Relaxed surfaces of Mg3N2 (Ia-3)

Miller indices refer to the conventional cell with roughly a = 9.9 Å. A slab's termination, or an adsorbate's site, needn't be the most stable one. Unless it was free, the lattice is the bulk crystal's, which may come from another functional.

A (111) slab (96 Mg and 64 N atoms), relaxed in r2SCAN:
160
Lattice="14.0458 0 0 7.0229 12.164 0 0 0 24.9107" pbc="T T F"
Mg 14.114 1.964 7.302
Mg 8.69 11.124 7.302
Mg 19.334 11.241 7.302
Mg 3.588 1.819 7.57
Mg 6.811 2.088 7.608
Mg 10.676 2.198 7.57
Mg 8.832 4.855 7.608
Mg 5.425 5.221 7.608
Mg 6.805 8.147 7.57
Mg 12.146 4.883 7.741
Mg 17.79 8.077 7.741
Mg 12.201 11.368 7.741
N 8.766 2.812 7.935
N 5.075 3.167 7.935
N 7.228 6.185 7.935
N 0 0 8.015
N 10.791 0.167 8.098
N 1.772 2.735 8.098
N 8.505 9.262 8.098
N 6.948 0.056 8.17
N 12.516 2.911 8.223
N 10.523 5.989 8.17
N 3.597 6.119 8.17
N 19.313 9.384 8.223
N 10.308 12.033 8.223
N 13.757 5.929 8.408
N 16.078 8.95 8.408
N 12.302 9.449 8.408
Mg 15.565 6.886 8.457
Mg 12.227 7.405 8.457
Mg 14.346 10.037 8.457
Mg 8.849 0.712 8.664
Mg 3.215 4.144 8.664
Mg 9.005 7.308 8.664
Mg 14.391 4.018 8.939
Mg 10.33 9.856 8.939
Mg 17.417 10.454 8.939
Mg 12.394 0.947 9.179
Mg 1.646 0.958 9.179
Mg 7.029 10.26 9.179
Mg 5.4 3.067 10.002
Mg 8.69 3.143 10.002
Mg 6.979 5.954 10.002
Mg 6.734 0.069 10.269
Mg 10.619 5.797 10.269
Mg 3.716 6.298 10.269
Mg 12.17 3.327 10.474
Mg 13.788 6.177 10.49
Mg 15.849 8.852 10.49
Mg 19.126 8.876 10.474
Mg 12.501 9.299 10.49
Mg 10.842 12.126 10.474
N 8.567 1.131 10.812
N 3.719 4.179 10.812
N 8.783 6.854 10.812
N 15.787 6.824 10.884
N 12.062 7.244 10.884
N 14.289 10.26 10.884
N 14.05 4.043 11.043
N 7.023 4.055 10.976
N 10.522 10.139 11.043
N 17.565 10.146 11.043
N 1.974 0.842 11.193
N 5.253 1.255 11.179
N 12.33 1.289 11.193
N 10.333 3.922 11.179
N 5.483 6.987 11.179
N 6.765 10.033 11.193
Mg 14.324 2.005 11.549
Mg 8.621 10.921 11.549
Mg 19.193 11.402 11.549
Mg 15.945 4.834 11.616
Mg 10.26 8.102 11.616
Mg 15.933 11.392 11.616
Mg 10.283 1.84 11.751
Mg 3.475 2.338 11.751
Mg 7.311 7.986 11.751
Mg 7.065 2.159 11.988
Mg 5.36 4.966 11.988
Mg 8.643 5.039 11.988
Mg 12.425 7.125 12.922
Mg 15.709 7.198 12.922
Mg 14.003 10.005 12.922
Mg 13.758 4.178 13.16
Mg 17.594 9.826 13.16
Mg 10.785 10.324 13.16
Mg 5.136 0.772 13.295
Mg 10.809 4.062 13.295
Mg 5.124 7.33 13.295
Mg 1.875 0.762 13.361
Mg 12.448 1.243 13.361
Mg 6.745 10.159 13.361
N 14.304 2.131 13.718
N 15.586 5.177 13.732
N 10.736 8.242 13.732
N 8.739 10.875 13.718
N 15.816 10.909 13.732
N 19.094 11.322 13.718
N 3.504 2.018 13.868
N 10.546 2.025 13.868
N 7.019 8.121 13.868
N 14.046 8.109 13.934
N 6.78 1.904 14.027
N 9.007 4.92 14.027
N 5.282 5.34 14.027
N 12.286 5.31 14.099
N 17.35 7.985 14.099
N 12.501 11.033 14.099
Mg 10.227 0.038 14.437
Mg 8.568 2.865 14.421
Mg 1.943 3.288 14.437
Mg 5.22 3.312 14.421
Mg 7.281 5.987 14.421
Mg 8.899 8.837 14.437
Mg 17.353 5.866 14.642
Mg 10.45 6.367 14.642
Mg 14.335 12.095 14.642
Mg 14.09 6.21 14.908
Mg 12.379 9.021 14.908
Mg 15.669 9.097 14.908
Mg 14.039 1.904 15.732
Mg 8.675 11.217 15.732
Mg 19.423 11.206 15.732
Mg 3.652 1.71 15.972
Mg 10.738 2.308 15.972
Mg 6.678 8.146 15.972
Mg 12.064 4.856 16.246
Mg 17.854 8.02 16.246
Mg 12.219 11.452 16.246
Mg 6.723 2.127 16.454
N 8.767 2.715 16.503
N 4.99 3.214 16.503
Mg 8.842 4.759 16.454
Mg 5.503 5.278 16.454
N 7.311 6.235 16.503
N 10.76 0.131 16.687
N 1.756 2.78 16.687
N 17.471 6.045 16.741
N 10.546 6.175 16.741
N 8.553 9.253 16.687
N 14.12 12.108 16.741
N 12.563 2.902 16.812
N 19.297 9.429 16.812
N 10.277 11.997 16.812
N 0 0 16.895
N 13.841 5.979 16.976
N 15.993 8.997 16.976
N 12.303 9.352 16.976
Mg 8.867 0.796 17.17
Mg 3.279 4.087 17.17
Mg 8.922 7.281 17.17
Mg 14.264 4.017 17.341
Mg 15.643 6.943 17.303
Mg 12.237 7.309 17.303
Mg 10.393 9.966 17.341
Mg 14.257 10.076 17.303
Mg 17.481 10.345 17.341
Mg 1.734 0.923 17.609
Mg 12.379 1.04 17.609
Mg 6.955 10.2 17.609
